Relaxed structures from a DFT study of cyclo[CH2CH2CH2CH2CH] adsorbed on Si-terminated CoSi2(111)

They can include metastable forms and reference structures, such as a clean host or a free molecule. Learned potentials proposed many of the starting structures, and made any amorphous part.

A slab (C5Co36H9Si72), relaxed in rev-vdW-DF2 with the first 54 atoms held:
122
Lattice="11.3475 0 0 -5.6737 9.8272 0 0 0 30" pbc="T T F"
Si 0 2.184 6
Si 3.783 2.184 6
Si 7.565 2.184 6
Si -1.891 5.46 6
Si 1.891 5.46 6
Si 5.674 5.46 6
Si -3.782 8.735 6
Si 0 8.735 6
Si 3.783 8.735 6
Co 1.891 1.092 6.772
Co 5.674 1.092 6.772
Co 9.456 1.092 6.772
Co 0 4.368 6.772
Co 3.783 4.368 6.772
Co 7.565 4.368 6.772
Co -1.891 7.643 6.772
Co 1.891 7.643 6.772
Co 5.674 7.643 6.772
Si 0 0 7.544
Si 3.783 0 7.544
Si 7.565 0 7.544
Si -1.891 3.276 7.544
Si 1.891 3.276 7.544
Si 5.674 3.276 7.544
Si -3.783 6.552 7.544
Si 0 6.552 7.544
Si 3.783 6.552 7.544
Si 1.891 1.092 9.088
Si 5.674 1.092 9.088
Si 9.456 1.092 9.088
Si 0 4.368 9.088
Si 3.783 4.368 9.088
Si 7.565 4.368 9.088
Si -1.891 7.643 9.088
Si 1.891 7.643 9.088
Si 5.674 7.643 9.088
Co 0 0 9.861
Co 3.783 0 9.861
Co 7.565 0 9.861
Co -1.891 3.276 9.861
Co 1.891 3.276 9.861
Co 5.674 3.276 9.861
Co -3.783 6.552 9.861
Co 0 6.552 9.861
Co 3.783 6.552 9.861
Si 0 2.184 10.633
Si 3.783 2.184 10.633
Si 7.565 2.184 10.633
Si -1.891 5.46 10.633
Si 1.891 5.46 10.633
Si 5.674 5.46 10.633
Si -3.782 8.735 10.633
Si 0 8.735 10.633
Si 3.783 8.735 10.633
Si -1.857 3.254 12.192
Si 1.923 3.258 12.178
Si 5.706 3.256 12.194
Si -3.751 6.531 12.187
Si 0.034 6.532 12.192
Si 3.815 6.534 12.193
Si -5.641 9.809 12.193
Si -1.86 9.809 12.193
Si 1.925 9.808 12.193
Co 7.596 2.165 12.946
Co -1.867 5.444 12.927
Co 5.708 5.445 12.929
Co -3.755 8.71 12.929
Co 0.03 8.719 12.943
Co 3.811 8.72 12.947
Co 0.029 2.165 12.95
Co 3.813 2.166 12.95
Co 1.922 5.445 12.95
Si 1.915 1.074 13.685
Si 5.698 1.078 13.709
Si 9.482 1.079 13.716
Si 0.022 4.355 13.682
Si 3.808 4.354 13.691
Si 7.589 4.354 13.707
Si -1.868 7.628 13.704
Si 1.915 7.63 13.71
Si 5.697 7.628 13.71
Si -1.881 5.451 15.238
Si 5.707 5.45 15.24
Si -3.76 8.705 15.238
Si 0.042 2.178 15.285
Si 3.797 2.176 15.285
Si 7.593 2.172 15.263
Si 1.917 5.433 15.285
Si 0.023 8.721 15.258
Si 3.812 8.722 15.264
Co 1.917 1.057 15.962
Co 5.7 1.079 16.011
Co 9.484 1.081 16.023
Co 0.006 4.367 15.957
Co 3.817 4.362 15.971
Co 7.586 4.361 16.014
Co -1.875 7.626 16.008
Co 1.916 7.635 16.013
Co 5.7 7.625 16.017
Si -1.874 3.277 16.668
Si 5.692 3.276 16.666
Si -3.765 6.54 16.702
Si 0.009 6.542 16.654
Si 3.808 6.535 16.67
Si -5.645 9.809 16.669
Si -1.879 9.807 16.66
Si 1.91 9.819 16.684
Si 1.907 3.267 16.779
H 3.806 2.191 18.669
C 1.811 3.209 18.707
H 1.981 5.407 18.719
H 0.934 2.563 18.887
C 3.075 2.603 19.384
C 1.598 4.597 19.367
H 0.533 4.806 19.543
H 4.318 4.374 19.58
H 2.772 1.767 20.036
C 3.671 3.747 20.218
C 2.443 4.555 20.648
H 2.689 5.559 21.025
H 4.282 3.386 21.058
H 1.901 4.019 21.446

A slab (C5Co36H9Si72), relaxed in rev-vdW-DF2 with the first 54 atoms held:
122
Lattice="11.3475 0 0 -5.6737 9.8272 0 0 0 30" pbc="T T F"
Si 0 2.184 6
Si 3.783 2.184 6
Si 7.565 2.184 6
Si -1.891 5.46 6
Si 1.891 5.46 6
Si 5.674 5.46 6
Si -3.782 8.735 6
Si 0 8.735 6
Si 3.783 8.735 6
Co 1.891 1.092 6.772
Co 5.674 1.092 6.772
Co 9.456 1.092 6.772
Co 0 4.368 6.772
Co 3.783 4.368 6.772
Co 7.565 4.368 6.772
Co -1.891 7.643 6.772
Co 1.891 7.643 6.772
Co 5.674 7.643 6.772
Si 0 0 7.544
Si 3.783 0 7.544
Si 7.565 0 7.544
Si -1.891 3.276 7.544
Si 1.891 3.276 7.544
Si 5.674 3.276 7.544
Si -3.783 6.552 7.544
Si 0 6.552 7.544
Si 3.783 6.552 7.544
Si 1.891 1.092 9.088
Si 5.674 1.092 9.088
Si 9.456 1.092 9.088
Si 0 4.368 9.088
Si 3.783 4.368 9.088
Si 7.565 4.368 9.088
Si -1.891 7.643 9.088
Si 1.891 7.643 9.088
Si 5.674 7.643 9.088
Co 0 0 9.861
Co 3.783 0 9.861
Co 7.565 0 9.861
Co -1.891 3.276 9.861
Co 1.891 3.276 9.861
Co 5.674 3.276 9.861
Co -3.783 6.552 9.861
Co 0 6.552 9.861
Co 3.783 6.552 9.861
Si 0 2.184 10.633
Si 3.783 2.184 10.633
Si 7.565 2.184 10.633
Si -1.891 5.46 10.633
Si 1.891 5.46 10.633
Si 5.674 5.46 10.633
Si -3.782 8.735 10.633
Si 0 8.735 10.633
Si 3.783 8.735 10.633
Si -1.858 3.259 12.193
Si 1.923 3.259 12.193
Si 5.705 3.259 12.193
Si -3.75 6.533 12.194
Si 0.034 6.531 12.192
Si 3.814 6.535 12.178
Si -5.641 9.811 12.193
Si -1.859 9.809 12.187
Si 1.925 9.809 12.192
Co 0.029 2.171 12.946
Co 3.81 2.161 12.929
Co 7.595 2.169 12.943
Co -1.861 5.443 12.946
Co -3.748 8.723 12.929
Co 0.024 8.721 12.927
Co 3.813 8.723 12.95
Co 1.92 5.442 12.95
Co 5.704 5.444 12.95
Si 1.915 1.079 13.709
Si 5.697 1.078 13.704
Si 9.48 1.08 13.71
Si 0.026 4.357 13.716
Si 3.807 4.352 13.686
Si 7.589 4.356 13.708
Si -1.867 7.631 13.708
Si 1.913 7.632 13.683
Si 5.7 7.632 13.69
Si 3.805 2.157 15.238
Si -3.749 8.728 15.239
Si 0.01 8.73 15.238
Si 0.029 2.174 15.263
Si 7.589 2.171 15.258
Si -1.863 5.451 15.264
Si 1.933 5.458 15.286
Si 5.688 5.455 15.286
Si 3.808 8.711 15.284
Co 1.918 1.077 16.017
Co 5.69 1.077 16.008
Co 9.48 1.086 16.012
Co 3.807 4.337 15.963
Co 0.027 4.36 16.023
Co 7.591 4.357 16.01
Co -1.87 7.639 16.014
Co 1.898 7.646 15.958
Co 5.709 7.641 15.97
Si -1.873 3.27 16.684
Si 1.919 3.262 16.669
Si 5.688 3.259 16.655
Si -3.766 6.555 16.669
Si 0.017 6.557 16.669
Si -5.648 9.815 16.664
Si -1.874 9.819 16.702
Si 1.899 9.82 16.659
Si 3.799 6.545 16.78
H 5.706 5.564 18.723
C 3.709 6.498 18.709
H 3.804 8.736 18.654
H 2.716 6.054 18.894
C 4.815 5.636 19.373
C 3.805 7.903 19.375
H 4.472 4.608 19.56
H 5.959 8.117 19.564
H 2.929 8.055 20.027
C 5.096 7.866 20.206
C 5.197 6.403 20.647
H 6.193 6.126 21.023
H 5.084 8.582 21.041
H 4.466 6.2 21.448

A slab (C5Co36H9Si72), relaxed in rev-vdW-DF2 with the first 54 atoms held:
122
Lattice="11.3475 0 0 -5.6737 9.8272 0 0 0 30" pbc="T T F"
Si 0 2.184 6
Si 3.783 2.184 6
Si 7.565 2.184 6
Si -1.891 5.46 6
Si 1.891 5.46 6
Si 5.674 5.46 6
Si -3.782 8.735 6
Si 0 8.735 6
Si 3.783 8.735 6
Co 1.891 1.092 6.772
Co 5.674 1.092 6.772
Co 9.456 1.092 6.772
Co 0 4.368 6.772
Co 3.783 4.368 6.772
Co 7.565 4.368 6.772
Co -1.891 7.643 6.772
Co 1.891 7.643 6.772
Co 5.674 7.643 6.772
Si 0 0 7.544
Si 3.783 0 7.544
Si 7.565 0 7.544
Si -1.891 3.276 7.544
Si 1.891 3.276 7.544
Si 5.674 3.276 7.544
Si -3.783 6.552 7.544
Si 0 6.552 7.544
Si 3.783 6.552 7.544
Si 1.891 1.092 9.088
Si 5.674 1.092 9.088
Si 9.456 1.092 9.088
Si 0 4.368 9.088
Si 3.783 4.368 9.088
Si 7.565 4.368 9.088
Si -1.891 7.643 9.088
Si 1.891 7.643 9.088
Si 5.674 7.643 9.088
Co 0 0 9.861
Co 3.783 0 9.861
Co 7.565 0 9.861
Co -1.891 3.276 9.861
Co 1.891 3.276 9.861
Co 5.674 3.276 9.861
Co -3.783 6.552 9.861
Co 0 6.552 9.861
Co 3.783 6.552 9.861
Si 0 2.184 10.633
Si 3.783 2.184 10.633
Si 7.565 2.184 10.633
Si -1.891 5.46 10.633
Si 1.891 5.46 10.633
Si 5.674 5.46 10.633
Si -3.782 8.735 10.633
Si 0 8.735 10.633
Si 3.783 8.735 10.633
Si -1.859 3.256 12.193
Si 1.925 3.257 12.194
Si 5.707 3.256 12.193
Si -3.748 6.532 12.192
Si 0.031 6.532 12.178
Si 3.815 6.533 12.193
Si -5.64 9.809 12.187
Si -1.855 9.808 12.192
Si 1.923 9.808 12.193
Co 0.03 2.161 12.929
Co 3.814 2.166 12.946
Co 7.592 2.166 12.946
Co -1.863 5.44 12.95
Co 1.922 5.442 12.95
Co 5.704 5.442 12.943
Co -3.756 8.722 12.927
Co 3.818 8.723 12.929
Co 0.031 8.72 12.95
Si 1.915 1.078 13.708
Si 5.698 1.076 13.716
Si 9.481 1.079 13.709
Si 0.025 4.351 13.69
Si 3.807 4.353 13.708
Si 7.589 4.353 13.71
Si -1.869 7.631 13.683
Si 1.919 7.631 13.684
Si 5.7 7.63 13.704
Si 0.026 2.159 15.24
Si -3.769 8.73 15.238
Si 3.822 8.731 15.238
Si 3.807 2.165 15.263
Si 7.591 2.165 15.263
Si 5.7 5.446 15.258
Si -1.855 5.45 15.285
Si 1.905 5.451 15.285
Si 0.025 8.701 15.285
Co 1.908 1.077 16.015
Co 5.697 1.073 16.023
Co 9.486 1.077 16.017
Co 0.023 4.34 15.971
Co 3.808 4.351 16.009
Co 7.586 4.351 16.013
Co -1.886 7.637 15.959
Co 1.935 7.64 15.959
Co 5.699 7.638 16.008
Si -1.864 3.261 16.666
Si 1.899 3.261 16.669
Si 5.691 3.264 16.684
Si -3.768 6.549 16.661
Si 3.808 6.549 16.652
Si -5.655 9.817 16.702
Si -1.884 9.81 16.669
Si 1.921 9.812 16.668
Si 0.02 6.542 16.778
H -1.845 5.43 18.675
H 1.852 5.405 18.708
C 0.034 6.651 18.706
H -0.087 7.733 18.888
C -1.121 5.857 19.387
C 1.345 6.141 19.359
H 2.059 6.959 19.532
H -0.206 3.896 19.58
H -1.691 6.538 20.041
C -0.423 4.771 20.218
C 0.891 5.431 20.643
H 1.64 4.716 21.017
H -1.037 4.422 21.061
H 0.702 6.169 21.441

A slab (C5Co36H9Si72), relaxed in rev-vdW-DF2 with the first 54 atoms held:
122
Lattice="11.3475 0 0 -5.6737 9.8272 0 0 0 30" pbc="T T F"
Si 0 2.184 6
Si 3.783 2.184 6
Si 7.565 2.184 6
Si -1.891 5.46 6
Si 1.891 5.46 6
Si 5.674 5.46 6
Si -3.782 8.735 6
Si 0 8.735 6
Si 3.783 8.735 6
Co 1.891 1.092 6.772
Co 5.674 1.092 6.772
Co 9.456 1.092 6.772
Co 0 4.368 6.772
Co 3.783 4.368 6.772
Co 7.565 4.368 6.772
Co -1.891 7.643 6.772
Co 1.891 7.643 6.772
Co 5.674 7.643 6.772
Si 0 0 7.544
Si 3.783 0 7.544
Si 7.565 0 7.544
Si -1.891 3.276 7.544
Si 1.891 3.276 7.544
Si 5.674 3.276 7.544
Si -3.783 6.552 7.544
Si 0 6.552 7.544
Si 3.783 6.552 7.544
Si 1.891 1.092 9.088
Si 5.674 1.092 9.088
Si 9.456 1.092 9.088
Si 0 4.368 9.088
Si 3.783 4.368 9.088
Si 7.565 4.368 9.088
Si -1.891 7.643 9.088
Si 1.891 7.643 9.088
Si 5.674 7.643 9.088
Co 0 0 9.861
Co 3.783 0 9.861
Co 7.565 0 9.861
Co -1.891 3.276 9.861
Co 1.891 3.276 9.861
Co 5.674 3.276 9.861
Co -3.783 6.552 9.861
Co 0 6.552 9.861
Co 3.783 6.552 9.861
Si 0 2.184 10.633
Si 3.783 2.184 10.633
Si 7.565 2.184 10.633
Si -1.891 5.46 10.633
Si 1.891 5.46 10.633
Si 5.674 5.46 10.633
Si -3.782 8.735 10.633
Si 0 8.735 10.633
Si 3.783 8.735 10.633
Si -1.857 3.254 12.192
Si 1.923 3.258 12.178
Si 5.706 3.256 12.194
Si -3.751 6.531 12.187
Si 0.034 6.532 12.192
Si 3.815 6.534 12.193
Si -5.642 9.809 12.193
Si -1.86 9.809 12.193
Si 1.924 9.808 12.193
Co 3.813 2.166 12.95
Co 7.596 2.165 12.946
Co -1.867 5.444 12.927
Co 5.708 5.445 12.929
Co -3.755 8.71 12.929
Co 0.03 8.719 12.943
Co 3.811 8.72 12.947
Co 0.029 2.165 12.95
Co 1.922 5.445 12.95
Si 1.915 1.074 13.685
Si 5.698 1.078 13.709
Si 9.482 1.079 13.716
Si 0.022 4.355 13.682
Si 3.808 4.354 13.691
Si 7.589 4.354 13.707
Si -1.868 7.628 13.704
Si 1.915 7.63 13.71
Si 5.697 7.628 13.71
Si 5.707 5.45 15.24
Si -1.882 5.451 15.238
Si -3.76 8.704 15.238
Si 0.042 2.178 15.285
Si 3.797 2.176 15.285
Si 7.593 2.172 15.263
Si 1.917 5.433 15.285
Si 0.023 8.721 15.258
Si 3.812 8.721 15.264
Co 1.917 1.057 15.962
Co 5.7 1.079 16.011
Co 9.484 1.081 16.023
Co 0.006 4.367 15.957
Co 3.817 4.362 15.972
Co 7.586 4.361 16.014
Co -1.875 7.626 16.008
Co 1.916 7.634 16.013
Co 5.7 7.625 16.017
Si -1.875 3.277 16.668
Si 5.691 3.276 16.666
Si -3.766 6.54 16.702
Si 0.008 6.542 16.654
Si 3.807 6.534 16.67
Si -5.645 9.809 16.668
Si -1.879 9.807 16.66
Si 1.91 9.819 16.684
Si 1.906 3.267 16.779
H 3.802 2.186 18.668
C 1.808 3.207 18.706
H 1.986 5.404 18.724
H 0.929 2.563 18.884
C 3.071 2.596 19.384
C 1.599 4.594 19.369
H 0.534 4.806 19.542
H 4.318 4.364 19.59
H 2.764 1.758 20.031
C 3.666 3.735 20.224
C 2.439 4.545 20.653
H 2.686 5.547 21.034
H 4.274 3.37 21.064
H 1.893 4.007 21.446
